Relaxed structures from a DFT study of an O vacancy holding one H in amorphous In-Ga-Zn oxide (In:Ga:Zn = 3:1:1)

They can include metastable forms and reference structures, such as a clean host or a free molecule. Learned potentials proposed many of the starting structures, and made any amorphous part.

A periodic cell (Ga14HIn42O97Zn14, charge +1), relaxed in r2SCAN:
168
Lattice="13.011 0 0 0 13.011 0 0 0 13.011" pbc="T T T"
Zn 1.025 8.178 0.141
O 5.09 9.801 0.149
In 6.141 0.891 0.47
In 1.423 2.91 0.509
O 12.517 9.408 0.481
In 8.775 11.417 0.718
O 2.664 4.72 0.824
In 11.182 3.383 0.879
Zn 6.534 8.701 0.88
Ga 3.61 10.808 0.853
In 4.453 3.603 0.999
O 12.785 0.251 1.053
O 6.189 5.148 1.201
In 0.25 11.269 1.216
Zn 10.781 8.966 1.3
In 7.621 3.56 1.363
O 9.496 4.636 1.52
O 10.069 1.656 1.564
O 2.223 11.798 1.583
O 4.847 12.368 1.578
O 7.999 9.707 1.653
O 10.648 11.222 1.733
O 7.683 12.917 1.734
O 5.863 2.401 1.883
O 12.958 3.182 1.933
O 1.255 7.529 1.936
Zn 11.257 0.255 2.142
O 2.675 2.228 2.128
In 2.29 5.911 2.54
O 3.419 9.578 2.489
O 6.029 7.806 2.616
In 3.183 0.267 2.691
Zn 8.835 1.221 2.978
Ga 6 5.932 2.999
H 8.752 6.285 3.016
O 4.234 5.261 3.154
O 10.309 8.698 3.183
O 0.032 10.422 3.161
In 6.275 12.301 3.234
O 8.051 3.149 3.326
In 1.612 9.01 3.439
Ga 4.842 8.994 3.41
In 1.046 2.496 3.636
In 8.026 9.137 3.659
In 10.893 10.705 3.78
O 11.632 5.297 3.856
O 9.036 6.282 3.94
O 6.07 10.325 3.92
In 9.863 4.172 3.998
O 1.7 4.489 3.996
Zn 10.897 7.1 4.01
O 11.701 12.753 4.003
O 4.67 0.223 4.203
O 1.618 0.44 4.233
O 8.904 10.888 4.368
O 7.73 0.36 4.453
O 10.004 2.152 4.562
O 1.8 7.165 4.574
In 3.736 4.283 4.9
In 0.493 11.787 4.858
In 0.282 5.685 5.087
O 4.376 8.56 5.142
In 7.644 2.318 5.226
O 3.065 2.419 5.328
O 1.505 9.996 5.358
O 0.01 2.458 5.534
In 7.384 6.101 5.519
O 7.394 8.323 5.511
In 11.353 1.054 5.654
Ga 4.491 1.21 5.706
O 11.969 7.354 5.691
Ga 8.3 11.965 5.721
O 8.524 4.232 5.771
O 11.727 10.634 5.815
O 5.671 2.618 6.021
In 5.604 9.948 6.105
In 2.98 7.593 6.336
O 6.567 11.822 6.382
In 1.658 1.277 6.48
O 3.606 5.518 6.508
In 12.985 9.052 6.46
O 9.842 12.748 6.498
O 0.09 12.917 6.79
O 3.512 0.344 7.028
O 10.928 4.746 7.001
O 0.725 5.152 7.013
O 8.944 6.72 7.236
O 8.066 2.063 7.31
Ga 9.451 3.641 7.318
O 8.866 10.549 7.251
Ga 10.63 11.018 7.296
O 6.489 5.421 7.365
O 10.815 2.199 7.523
In 12.53 3.517 7.525
In 11.037 6.715 7.503
O 1.353 8.039 7.578
In 8.277 8.642 7.555
O 4.021 10.372 7.629
O 11.237 9.051 7.861
In 6.423 3.343 7.964
In 2.493 4.533 8.011
O 1.456 2.662 8.095
O 4.242 7.541 8.069
O 6.413 9.438 8.051
Zn 6.778 11.4 8.283
In 9.452 0.793 8.36
Ga 5.063 5.956 8.446
Ga 3.631 12.05 8.352
O 4.497 4.148 8.809
Zn 0.005 12.588 8.786
O 8.515 4.079 8.877
Ga 4.646 9.133 8.935
O 10.987 11.996 8.867
O 1.952 12.013 9.198
In 8.066 6.025 9.291
O 8.038 12.508 9.266
O 5.239 12.181 9.377
O 11.884 6.881 9.489
In 1.439 7.721 9.629
O 8.858 7.921 9.607
Ga 11.507 8.719 9.646
O 12.415 3.737 9.653
O 2.253 5.77 9.654
O 6.342 2.486 9.946
O 6.112 6.352 9.915
Zn 6.515 0.581 10.05
O 3.318 1.842 10.127
O 2.996 9.057 10.134
O 12.744 0.906 10.183
In 1.288 2.364 10.233
O 0.161 9.372 10.223
O 9.485 1.72 10.297
Zn 11.28 2.356 10.364
In 9.465 11.637 10.524
O 5.439 9.251 10.618
Ga 4.658 2.954 10.682
Zn 8.166 3.173 10.807
O 10.481 9.771 10.782
In 1.93 10.799 10.926
In 12.64 5.364 10.971
O 8.118 5.103 11.44
In 8.655 8.635 11.539
In 5.745 11.101 11.47
Zn 3.321 0.609 11.744
O 1.237 3.99 11.66
O 0.982 6.889 11.689
O 4.611 4.433 11.799
In 2.736 5.56 11.762
Ga 4.002 8.75 11.834
Zn 12.068 10.174 11.79
O 7.977 10.559 11.792
O 6.66 12.87 11.82
O 0.251 11.678 11.947
O 3.648 11.753 11.934
In 6.063 5.997 11.999
Ga 12.788 0.509 12.185
O 1.51 1.31 12.196
O 11.559 2.008 12.296
O 4.162 7.014 12.311
O 10.012 12.445 12.312
O 11.239 4.926 12.41
Zn 9.568 1.29 12.523
O 4.55 1.959 12.49
O 7.921 2.365 12.683
O 7.385 7.432 12.709
O 2.441 9.535 12.71
In 9.45 5.933 12.855
O 10.123 7.866 12.869

A periodic cell (Ga14HIn42O97Zn14, charge +1), relaxed in HSE06:
168
Lattice="13.011 0 0 0 13.011 0 0 0 13.011" pbc="T T T"
Zn 1.026 8.179 0.142
O 5.074 9.815 0.143
In 6.129 0.892 0.476
In 1.448 2.921 0.512
O 12.518 9.415 0.485
In 8.746 11.41 0.728
O 2.703 4.71 0.814
In 11.183 3.353 0.865
In 4.505 3.633 0.919
Zn 6.515 8.706 0.896
Ga 3.611 10.817 0.859
O 12.778 0.208 1.042
O 6.188 5.149 1.206
In 0.285 11.253 1.212
Zn 10.78 8.968 1.311
In 7.629 3.568 1.371
O 9.509 4.612 1.484
O 10.081 1.635 1.572
O 2.235 11.806 1.592
O 4.839 12.388 1.593
O 7.97 9.716 1.681
O 10.605 11.202 1.749
O 7.656 12.909 1.736
O 5.862 2.424 1.85
O 12.956 3.175 1.903
O 1.275 7.532 1.942
Zn 11.249 0.205 2.124
O 2.628 2.209 2.149
In 2.285 5.904 2.509
O 3.412 9.589 2.513
O 5.983 7.812 2.616
In 3.175 0.274 2.709
Zn 8.821 1.218 2.967
Ga 5.979 5.945 2.999
H 8.756 6.252 3.002
O 4.204 5.324 3.184
O 10.315 8.695 3.198
O 0.041 10.427 3.155
In 6.259 12.31 3.246
O 8.065 3.135 3.326
Ga 4.834 9.003 3.434
In 1.611 9.01 3.45
In 1.008 2.488 3.614
In 8.027 9.156 3.674
In 10.902 10.695 3.788
O 11.622 5.283 3.89
O 9.041 6.239 3.921
O 6.06 10.339 3.941
In 9.868 4.154 4.02
O 1.661 4.496 3.957
Zn 10.874 7.09 4.036
O 11.701 12.741 4.012
O 4.664 0.237 4.209
O 1.616 0.444 4.248
O 8.925 10.876 4.39
O 7.733 0.348 4.453
O 10.002 2.144 4.583
O 1.781 7.175 4.592
In 3.639 4.326 4.878
In 0.488 11.791 4.864
In 0.275 5.698 5.086
In 7.69 2.297 5.243
O 4.364 8.586 5.168
O 3.103 2.449 5.361
O 1.476 9.998 5.356
O 0.01 2.447 5.512
In 7.359 6.07 5.471
O 7.423 8.283 5.485
In 11.356 1.044 5.659
Ga 4.507 1.218 5.721
O 11.958 7.346 5.716
Ga 8.31 11.96 5.725
O 8.543 4.229 5.776
O 11.729 10.628 5.824
O 5.745 2.535 6.074
In 5.575 9.983 6.114
In 2.973 7.594 6.342
O 6.583 11.815 6.388
In 1.664 1.293 6.458
O 3.579 5.525 6.504
In 12.979 9.043 6.462
O 9.845 12.741 6.511
O 0.105 12.93 6.784
O 3.502 0.344 7.019
O 0.734 5.116 6.979
O 10.931 4.743 7.071
O 8.125 2.075 7.324
Ga 9.457 3.634 7.336
O 6.464 5.398 7.302
O 8.945 6.726 7.274
O 8.871 10.529 7.256
Ga 10.629 11.006 7.305
O 10.845 2.187 7.527
In 12.537 3.511 7.53
In 11.025 6.717 7.519
In 8.254 8.633 7.532
O 1.351 8.041 7.579
O 4.021 10.385 7.635
O 11.256 9.056 7.872
In 6.45 3.348 7.952
In 2.49 4.536 8.011
O 6.402 9.433 8.026
O 1.461 2.667 8.087
O 4.23 7.533 8.08
Zn 6.788 11.398 8.287
In 9.476 0.784 8.371
Ga 5.084 5.954 8.411
Ga 3.632 12.065 8.351
O 4.494 4.163 8.802
Zn 0.016 12.598 8.778
O 8.49 4.1 8.872
Ga 4.639 9.135 8.926
O 10.981 11.99 8.873
O 1.963 12.005 9.202
In 8.101 6.044 9.303
O 8.058 12.502 9.277
O 5.245 12.189 9.368
O 11.857 6.875 9.5
O 2.201 5.762 9.649
In 1.446 7.73 9.626
O 8.838 7.946 9.618
O 12.446 3.728 9.662
Ga 11.506 8.715 9.652
O 6.339 2.487 9.92
O 6.14 6.336 9.875
Zn 6.528 0.578 10.056
O 3.307 1.871 10.13
O 2.986 9.062 10.133
O 12.772 0.907 10.188
In 1.288 2.378 10.232
O 0.161 9.352 10.229
O 9.495 1.742 10.284
Zn 11.3 2.344 10.371
In 9.458 11.611 10.534
Ga 4.661 2.98 10.637
O 5.415 9.28 10.607
Zn 8.166 3.186 10.802
O 10.487 9.763 10.797
In 1.944 10.807 10.925
In 12.665 5.361 10.961
O 8.145 5.138 11.436
In 8.644 8.63 11.55
In 5.73 11.108 11.473
Zn 3.325 0.633 11.742
O 1.259 3.994 11.667
In 2.739 5.563 11.74
O 0.989 6.883 11.69
O 4.629 4.452 11.769
Ga 3.994 8.764 11.829
Zn 12.088 10.174 11.785
O 7.97 10.549 11.801
O 6.632 12.87 11.831
O 0.273 11.676 11.939
O 3.644 11.767 11.931
In 6.066 6.027 11.957
Ga 12.813 0.506 12.189
O 1.513 1.329 12.205
O 11.556 1.98 12.299
O 4.156 7.018 12.259
O 9.961 12.431 12.317
O 11.277 4.907 12.402
Zn 9.561 1.283 12.519
O 4.568 1.979 12.469
O 7.933 2.389 12.686
O 7.328 7.471 12.678
O 2.442 9.545 12.709
In 9.503 5.905 12.836
O 10.077 7.853 12.899
